Relaxed structures from a DFT study of the reaction La* + B(CH3)3(g) → [1 B in La's place]* + La(CH3)3(g) at a top La atom (originally bonded to 6 O) on bare hexagonal La2O3(0001)

They can include metastable forms and reference structures, such as a clean host or a free molecule. Learned potentials proposed many of the starting structures, and made any amorphous part.

A slab (1 B, 35 La and 54 O atoms), relaxed in r2SCAN+rVV10 with the first 45 atoms held:
90
Lattice="11.7859 0 0 -5.893 10.2069 0 0 0 30" pbc="T T F"
O 1.963 1.134 6
O 5.891 1.134 6
O 9.82 1.134 6
O -0.001 4.536 6
O 3.927 4.536 6
O 7.856 4.536 6
O -1.966 7.938 6
O 1.963 7.938 6
O 5.891 7.938 6
La -0.001 2.267 6.603
La 3.928 2.267 6.603
La 7.856 2.267 6.603
La -1.965 5.67 6.603
La 1.963 5.67 6.603
La 5.892 5.67 6.603
La -3.93 9.072 6.603
La -0.001 9.072 6.603
La 3.928 9.072 6.603
O 3.926 0 8.106
O 7.855 0 8.106
O 11.784 0 8.106
O 1.962 3.402 8.106
O 5.891 3.402 8.106
O 9.819 3.402 8.106
O -0.002 6.805 8.106
O 3.926 6.805 8.106
O 7.855 6.805 8.106
La 1.96 1.131 9.585
La 5.888 1.131 9.585
La 9.817 1.131 9.585
La -0.005 4.533 9.585
La 3.924 4.533 9.585
La 7.853 4.533 9.585
La -1.969 7.936 9.585
La 1.96 7.936 9.585
La 5.888 7.936 9.585
O -0.004 2.265 10.241
O 3.924 2.265 10.241
O 7.853 2.265 10.241
O -1.968 5.668 10.241
O 1.96 5.668 10.241
O 5.889 5.668 10.241
O -3.933 9.07 10.241
O -0.004 9.07 10.241
O 3.924 9.07 10.241
O 1.904 1.163 11.945
O 9.872 1.137 12.001
O 0.018 4.484 12.002
O 7.823 4.549 12.019
O 5.877 1.085 12.095
O 3.919 4.548 12.054
O 1.961 7.935 12.148
O 5.874 7.933 12.052
O -1.935 7.969 12.096
La 7.861 2.261 12.649
La -1.963 5.663 12.649
La 5.893 5.665 12.644
La 3.885 2.225 12.669
La 0.009 2.259 12.666
La -3.918 9.124 12.669
La 1.928 5.65 12.761
La 3.924 9.107 12.759
La 0.029 9.051 12.87
O 3.541 0.218 14.057
O 8.065 0.437 14.135
O -0.282 6.398 14.135
O 4.097 6.708 14.124
O 5.891 3.349 14.288
O 2.027 3.408 14.251
O 9.825 3.394 14.304
O -3.888 6.819 14.287
O 5.912 10.138 14.252
B 3.319 7.151 15.256
O -0.206 9.186 15.408
La 9.794 1.142 15.639
La -0.025 4.549 15.638
La 2.01 1.101 15.719
La 6.012 1.16 15.665
La 4.112 4.354 15.661
O 2.449 6.197 15.722
La -1.932 7.814 15.664
La 6.135 7.862 15.662
O 3.709 8.377 15.735
La 7.957 4.474 15.782
O -0.022 2.275 16.238
O 5.976 5.615 16.317
O 3.997 2.218 16.413
O -3.857 9.029 16.413
O 7.955 2.252 16.479
O -1.905 5.585 16.482

A slab (1 B, 35 La and 54 O atoms), relaxed in r2SCAN+rVV10 with the first 45 atoms held:
90
Lattice="11.7859 0 0 -5.893 10.2069 0 0 0 30" pbc="T T F"
O 1.963 1.134 6
O 5.891 1.134 6
O 9.82 1.134 6
O -0.001 4.536 6
O 3.927 4.536 6
O 7.856 4.536 6
O -1.966 7.938 6
O 1.963 7.938 6
O 5.891 7.938 6
La -0.001 2.267 6.603
La 3.928 2.267 6.603
La 7.856 2.267 6.603
La -1.965 5.67 6.603
La 1.963 5.67 6.603
La 5.892 5.67 6.603
La -3.93 9.072 6.603
La -0.001 9.072 6.603
La 3.928 9.072 6.603
O 3.926 0 8.106
O 7.855 0 8.106
O 11.784 0 8.106
O 1.962 3.402 8.106
O 5.891 3.402 8.106
O 9.819 3.402 8.106
O -0.002 6.805 8.106
O 3.926 6.805 8.106
O 7.855 6.805 8.106
La 1.96 1.131 9.585
La 5.888 1.131 9.585
La 9.817 1.131 9.585
La -0.005 4.533 9.585
La 3.924 4.533 9.585
La 7.853 4.533 9.585
La -1.969 7.936 9.585
La 1.96 7.936 9.585
La 5.888 7.936 9.585
O -0.004 2.265 10.241
O 3.924 2.265 10.241
O 7.853 2.265 10.241
O -1.968 5.668 10.241
O 1.96 5.668 10.241
O 5.889 5.668 10.241
O -3.933 9.07 10.241
O -0.004 9.07 10.241
O 3.924 9.07 10.241
O 1.951 1.136 12.011
O 5.874 1.112 12.007
O 9.849 1.136 12.031
O 0.007 4.504 12.031
O 3.898 4.531 12.045
O 7.843 4.538 12.006
O -1.958 7.958 12.008
O 5.88 7.958 12.038
O 1.961 7.934 12.11
La 5.907 5.657 12.639
La 3.923 2.233 12.676
La 0.015 2.255 12.672
La 7.832 2.26 12.658
La -1.976 5.688 12.658
La -3.906 9.085 12.676
La -0.008 9.073 12.741
La 3.922 9.099 12.749
La 1.929 5.658 12.754
O 3.898 0.016 14.072
O 7.89 0.376 14.127
O -0.317 6.575 14.13
O 4.114 6.703 14.086
O 1.971 3.382 14.221
O 5.87 3.456 14.211
O 7.795 6.788 14.21
O -5.872 10.184 14.22
O -1.941 3.384 14.295
B 3.308 7.164 15.19
La 9.756 1.156 15.608
La 4.113 4.374 15.632
La -0.074 4.55 15.605
O 2.428 6.214 15.639
La 6.124 7.853 15.634
O 3.688 8.402 15.643
La 1.966 1.125 15.686
La 5.965 1.047 15.751
La 7.918 4.49 15.755
La -1.854 7.902 15.754
O -0.04 2.272 16.248
O 3.934 2.235 16.319
O 5.955 5.626 16.348
O -3.896 9.075 16.319
O 7.953 2.264 16.426
O -1.925 5.574 16.428
O -0.302 9.241 16.408

A molecule (3 C, 9 H and 1 La atoms), relaxed in r2SCAN+rVV10:
13
pbc="F F F"
La 0.433 -0.871 -0.15
C -1.995 -1.074 0.195
H -2.35 -2.106 0.064
H -2.301 -0.76 1.201
H -2.554 -0.456 -0.52
C 1.323 0.29 1.827
H 2.165 -0.249 2.286
H 1.693 1.292 1.574
H 0.565 0.416 2.61
C 0.723 0.68 -2.038
H -0.247 1.028 -2.417
H 1.289 1.572 -1.74
H 1.255 0.238 -2.892
